Relaxed surfaces of La3V2N6 (I4/mmm)

Miller indices refer to the conventional cell with roughly a = 3.9 Å, c = 19.8 Å. A slab's termination, or an adsorbate's site, needn't be the most stable one. Unless it was free, the lattice is the bulk crystal's, which may come from another functional.

A (001) slab with La4N4 beyond the crystal's formula (La10N16V4), relaxed in r2SCAN:
30
Lattice="5.5137 0 0 0 5.5137 0 0 0 28.5613" pbc="T T F"
La 0.129 0.128 8.025
La 2.629 2.628 8.024
N 2.509 0.246 8.206
N 0.248 2.51 8.206
N 2.782 2.78 10.421
N 5.49 5.491 10.421
La 2.746 0.01 10.707
La 0.011 2.747 10.707
V 2.768 2.765 12.229
V 5.502 5.504 12.229
N 1.379 1.379 12.529
N 4.136 1.379 12.545
N 1.379 4.136 12.543
N 4.136 4.136 12.567
La 2.749 0 14.281
La 0.008 2.757 14.281
N 1.379 1.379 16.019
N 4.136 1.378 15.994
N 1.379 4.135 16.032
N 4.135 4.135 16.016
V 5.502 0.009 16.332
V 2.768 2.748 16.332
La 0.011 2.767 17.854
La 2.745 5.504 17.854
N 5.489 0.023 18.14
N 2.781 2.734 18.141
N 0.247 3.004 20.354
N 2.508 5.267 20.355
La 2.628 2.886 20.537
La 0.128 5.385 20.537

A (001) slab with La beyond the crystal's formula (La4N6V2), relaxed in r2SCAN:
12
Lattice="3.8988 0 0 0 3.8988 0 0 0 25.6506" pbc="T T F"
La 0 0 8.026
N 1.949 0 9.473
N 0 1.949 9.473
V 1.949 1.949 9.841
La 0 0 11.459
N 1.949 1.949 11.681
N 0 0 13.97
La 1.949 1.949 14.191
V 0 0 15.81
N 1.949 0 16.178
N 0 1.949 16.178
La 1.949 1.949 17.625
